Relaxed point defects in BaHfN2 (P4/nmm)

Each is one defect in a periodic cell, named by the atoms that it adds and removes. Nearby atoms may have rearranged, and its site needn't be the most stable one. Unless it was free, the lattice is the bulk crystal's, which may come from another functional.

K in place of one Ba atom (Ba15Hf16KN32, charge -1), relaxed in r2SCAN:
64
Lattice="-8.2648 -8.2648 0 8.2648 -8.2648 0 0 -8.2648 8.3941" pbc="T T T"
N 1.034 -9.303 0.032
N -1.039 -7.23 0.022
N 3.108 -7.23 0.033
N 1.034 -5.157 0.03
Hf -1.038 -13.427 0.716
Hf 3.097 -13.427 0.715
Hf -5.167 -9.297 0.716
Hf -1.039 -9.3 0.712
Hf 3.101 -9.301 0.714
Hf 7.227 -9.297 0.714
Hf -1.039 -5.16 0.713
Hf 3.101 -5.159 0.712
N -1.092 -17.623 2.678
N -5.166 -13.432 2.687
N -1.094 -13.367 2.679
N 3.163 -13.368 2.677
N -5.105 -9.357 2.678
N -1.026 -9.292 2.685
N 3.098 -9.292 2.688
N -1.029 -5.166 2.687
Ba -3.062 -15.497 2.909
K 1.029 -15.493 2.851
Ba -3.103 -11.36 2.927
Ba 1.031 -11.403 2.907
Ba 5.16 -11.359 2.924
Ba -7.233 -11.327 2.908
Ba -3.143 -7.234 2.906
Ba 1.029 -7.227 2.93
Ba -0.988 -17.514 5.424
Ba 3.058 -17.519 5.42
Ba -0.984 -13.475 5.424
Ba 3.053 -13.471 5.422
Ba -5.16 -13.423 5.471
Ba 7.23 -13.424 5.472
Ba -1.04 -9.302 5.471
Ba 3.11 -9.305 5.472
N 1.029 -19.616 5.705
N -3.094 -15.493 5.706
N 5.153 -15.492 5.703
N -3.1 -11.365 5.708
N 1.03 -11.369 5.704
N 5.166 -11.362 5.705
N 1.031 -7.232 5.724
N 1.04 -15.496 5.777
Hf -3.097 -19.627 7.675
Hf 1.034 -19.625 7.681
Hf -7.231 -15.494 7.701
Hf -3.096 -15.495 7.682
Hf 1.037 -15.495 7.725
Hf 5.165 -15.494 7.679
Hf -3.096 -11.362 7.678
Hf 1.036 -11.364 7.68
N 1.031 -21.684 8.392
N -1.034 -19.628 8.384
N 3.099 -19.629 8.382
N -3.101 -17.561 8.389
N 5.167 -17.56 8.385
N -5.157 -15.495 8.387
N 7.222 -15.494 8.387
N -3.101 -13.429 8.39
N 5.167 -13.428 8.387
N -1.032 -11.362 8.384
N 3.099 -11.359 8.383
N 1.032 -9.305 8.391

K in place of one Ba atom (Ba15Hf16KN32, charge +1), relaxed in r2SCAN:
64
Lattice="-8.2648 -8.2648 0 8.2648 -8.2648 0 0 -8.2648 8.3941" pbc="T T T"
N 1.038 -13.497 0.033
N -3.131 -13.366 0.01
N 1.066 -9.322 0.025
N -7.244 -9.212 0.012
N -3.097 -9.205 0.015
N -3.111 -5.238 0.047
N 1.067 -5.097 0.024
N -1.112 -15.478 0.086
N -0.97 -7.214 0.097
N 3.106 -7.205 0.124
N 3.1 -11.479 0.232
N -5.166 -11.191 0.225
Hf -5.172 -8.963 0.648
Hf 3.095 -13.891 0.661
Hf -1.061 -13.382 0.722
Hf -0.99 -9.318 0.688
Hf 7.18 -9.312 0.707
Hf -1.008 -5.111 0.707
Hf 3.103 -9.324 0.758
Hf 3.102 -5.101 0.763
N 3.131 -15.388 2.048
N -1.165 -17.73 2.677
N -5.171 -13.397 2.732
N -1.13 -13.22 2.686
N -0.966 -9.412 2.671
N 3.099 -9.278 2.732
N -5.135 -8.438 2.671
N -0.975 -5.005 2.682
Ba -3.061 -15.467 2.908
K 0.63 -15.52 2.947
Ba -7.25 -11.363 2.915
Ba -3.108 -11.376 2.932
Ba 0.976 -11.261 2.913
Ba 5.192 -11.269 2.929
Ba 1.091 -7.203 2.932
Ba -2.66 -7.255 3.039
Ba 3.065 -17.418 5.396
Ba 3.068 -13.509 5.434
Ba -0.916 -17.544 5.462
Ba -5.143 -13.427 5.483
Ba -0.943 -13.41 5.455
Ba 7.209 -13.321 5.526
Ba -1.078 -9.373 5.542
Ba 3.125 -9.252 5.491
N -2.794 -15.496 5.616
N 0.676 -7.228 5.616
N 1.144 -19.652 5.75
N -3.218 -11.389 5.748
N 1.145 -11.331 5.743
N 5.035 -11.339 5.743
N 1.087 -15.456 5.81
N 5.084 -15.451 5.76
Hf -7.386 -15.488 7.577
Hf -2.951 -15.488 7.576
Hf 1.12 -19.677 7.728
Hf -3.151 -19.559 7.715
N -5.176 -15.474 7.699
Hf 5.124 -15.47 7.731
Hf -3.178 -11.412 7.723
Hf 1.09 -11.293 7.72
Hf 1.077 -15.472 7.761
N -1.028 -19.615 8.309
N -1.04 -11.348 8.312
N 5.135 -17.582 8.388

K in place of one Ba atom (Ba15Hf16KN32, charge +3, atomic moments summing to 1.1 μB), loosely relaxed in r2SCAN:
64
Lattice="-8.2648 -8.2648 0 8.2648 -8.2648 0 0 -8.2648 8.3941" pbc="T T T"
N 1.069 -9.245 0.009
N 1.063 -5.152 0.001
Hf 3.119 -13.42 0.539
Hf 7.241 -9.275 0.649
Hf -0.999 -13.401 0.673
Hf -5.128 -9.254 0.673
Hf -1.005 -9.269 0.666
Hf 3.135 -9.278 0.682
Hf -1.009 -5.125 0.68
Hf 3.132 -5.123 0.687
N -1.125 -17.646 2.619
N -1.029 -13.329 2.634
N -5.046 -9.289 2.632
N -1.002 -9.262 2.649
N 3.134 -9.3 2.648
N -1.034 -5.129 2.645
K 0.958 -15.577 2.716
N -5.136 -13.405 2.651
Ba -3.093 -11.355 2.811
Ba 5.28 -11.24 2.817
Ba -3.012 -15.456 2.869
Ba -7.183 -11.268 2.882
Ba 0.937 -11.24 2.892
Ba -2.971 -7.326 2.899
Ba 1.081 -7.173 2.914
Ba -1.161 -17.687 5.396
Ba 3.285 -17.676 5.373
Ba -5.173 -13.421 5.391
Ba 7.321 -13.431 5.428
Ba -1.122 -13.251 5.378
Ba 3.331 -13.184 5.442
Ba 3.115 -9.23 5.434
N 1.025 -16.051 5.533
N 1.17 -14.852 5.508
Ba -0.975 -9.241 5.478
N 1.065 -19.574 5.687
N -3.009 -15.452 5.665
N 5.117 -15.417 5.663
N -3.075 -11.352 5.666
N 1.092 -11.339 5.674
N 5.196 -11.344 5.68
N 1.047 -7.224 5.679
Hf 1.066 -19.586 7.649
Hf -7.213 -15.48 7.649
Hf -3.039 -15.466 7.628
Hf 5.183 -15.454 7.636
Hf -3.063 -11.332 7.649
Hf 1.077 -11.329 7.646
Hf -3.058 -19.59 7.673
Hf 1.075 -15.459 7.751
N 1.093 -21.66 8.345
N -3.052 -17.52 8.339
N 5.183 -17.538 8.312
N -0.964 -15.461 8.346
N 7.248 -15.468 8.332
N -5.121 -15.439 8.321
N -1.012 -11.34 8.326
N -3.073 -21.656 8.364
N -5.124 -19.596 8.357
N -0.994 -19.588 8.356
N 3.133 -19.63 8.383
N -7.204 -17.538 8.365
N 3.094 -15.465 8.365
N -3.093 -13.4 8.378

K in place of one Ba atom (Ba15Hf16KN32, atomic moments summing to 0.4 μB), loosely relaxed in r2SCAN:
64
Lattice="-8.2648 -8.2648 0 8.2648 -8.2648 0 0 -8.2648 8.3941" pbc="T T T"
N 0.975 -9.29 0.015
N 7.199 -7.231 0.003
N 0.975 -5.171 0.016
N 2.937 -7.23 0.493
Hf -1.081 -13.441 0.692
Hf 3.047 -13.436 0.682
Hf -5.218 -9.291 0.683
Hf -1.091 -9.308 0.695
Hf 3.061 -9.347 0.73
Hf 7.183 -9.286 0.692
Hf -1.091 -5.153 0.695
Hf 3.061 -5.113 0.731
N 3.098 -13.388 2.649
N -5.166 -9.336 2.649
N -1.142 -17.601 2.664
N -1.141 -13.388 2.664
N -5.208 -13.32 2.694
N 3.059 -9.404 2.693
N -1.065 -9.293 2.659
N -1.062 -5.168 2.659
Ba -3.111 -15.493 2.835
K 0.991 -15.494 2.793
Ba 0.996 -11.436 2.894
Ba 5.118 -11.389 2.874
Ba -7.27 -11.285 2.894
Ba -3.148 -11.34 2.874
Ba -3.169 -7.228 2.871
Ba 0.987 -7.232 2.917
Ba -1.164 -17.618 5.403
Ba 3.15 -17.648 5.437
Ba -1.168 -13.372 5.403
Ba 7.242 -13.441 5.422
Ba 3.154 -13.342 5.435
Ba -1.018 -9.283 5.422
Ba -5.21 -13.424 5.461
Ba 3.05 -9.3 5.461
N 5.368 -15.496 5.588
N 0.999 -19.549 5.682
N -3.118 -15.496 5.678
N -3.115 -11.372 5.674
N 0.999 -11.443 5.682
N 5.149 -11.35 5.674
N 1.024 -7.228 5.694
N 3.028 -15.495 7.321
Hf 5.152 -15.495 7.547
Hf -3.132 -19.628 7.656
Hf 0.991 -19.617 7.655
Hf -7.273 -15.496 7.674
Hf -3.143 -15.495 7.655
Hf -3.133 -11.363 7.656
Hf 0.991 -11.373 7.655
Hf 0.996 -15.495 7.844
N 0.985 -21.679 8.348
N 3.056 -19.644 8.315
N 5.115 -17.554 8.348
N 5.115 -13.436 8.348
N 3.056 -11.347 8.315
N 0.985 -9.311 8.348
N -1.083 -19.628 8.366
N -3.145 -17.563 8.359
N -5.204 -15.495 8.359
N -1.082 -15.496 8.379
N -3.145 -13.428 8.359
N -1.084 -11.363 8.366

K in place of one Ba atom (Ba15Hf16KN32, charge +2, atomic moments summing to 0.7 μB), loosely relaxed in r2SCAN:
64
Lattice="-8.2648 -8.2648 0 8.2648 -8.2648 0 0 -8.2648 8.3941" pbc="T T T"
N 1.069 -9.329 0.018
N -7.238 -9.21 0.011
N -3.106 -9.199 0.033
N 1.069 -5.101 0.021
N -1.108 -15.48 0.081
N 1.044 -13.504 0.054
N -0.973 -7.217 0.078
N 3.11 -7.21 0.125
N -3.119 -5.251 0.073
N 3.099 -11.507 0.229
N -5.168 -11.182 0.201
Hf 3.087 -13.83 0.633
Hf -5.181 -8.983 0.591
Hf -1.071 -13.381 0.719
Hf -0.994 -9.311 0.69
Hf 7.184 -9.317 0.706
Hf -1.001 -5.122 0.7
Hf 3.106 -9.329 0.757
Hf 3.105 -5.102 0.758
N 3.102 -15.393 2.064
N -1.154 -17.73 2.673
N -5.164 -13.385 2.723
N -1.149 -13.223 2.682
N -0.969 -9.382 2.674
N 3.099 -9.29 2.725
N -5.141 -8.342 2.664
N -0.973 -5.035 2.68
Ba -3.083 -15.473 2.904
Ba -7.277 -11.404 2.918
Ba -3.088 -11.397 2.935
Ba 0.963 -11.252 2.92
Ba 5.197 -11.265 2.934
Ba 1.124 -7.207 2.935
K 0.567 -15.49 2.97
Ba -2.593 -7.229 3.074
Ba 3.078 -17.441 5.446
Ba 3.07 -13.509 5.445
Ba -0.918 -17.551 5.47
Ba -5.141 -13.44 5.462
Ba -0.935 -13.401 5.461
Ba 7.203 -13.307 5.54
Ba -1.073 -9.388 5.55
Ba 3.128 -9.25 5.462
N -2.792 -15.489 5.613
N 0.672 -7.221 5.613
N 1.143 -11.324 5.743
N 5.045 -11.325 5.745
N 1.145 -19.659 5.757
N 1.1 -15.463 5.81
N 5.086 -15.457 5.756
N -3.221 -11.396 5.755
Hf -7.391 -15.485 7.572
Hf -2.954 -15.486 7.57
Hf 1.109 -19.673 7.732
Hf -3.148 -19.56 7.715
N -5.175 -15.469 7.706
Hf 5.129 -15.474 7.728
Hf -3.168 -11.416 7.727
Hf 1.087 -11.304 7.717
Hf 1.08 -15.477 7.761
N -1.027 -19.613 8.317
N -1.039 -11.356 8.315
N -3.13 -21.63 8.392
N 5.135 -17.593 8.379
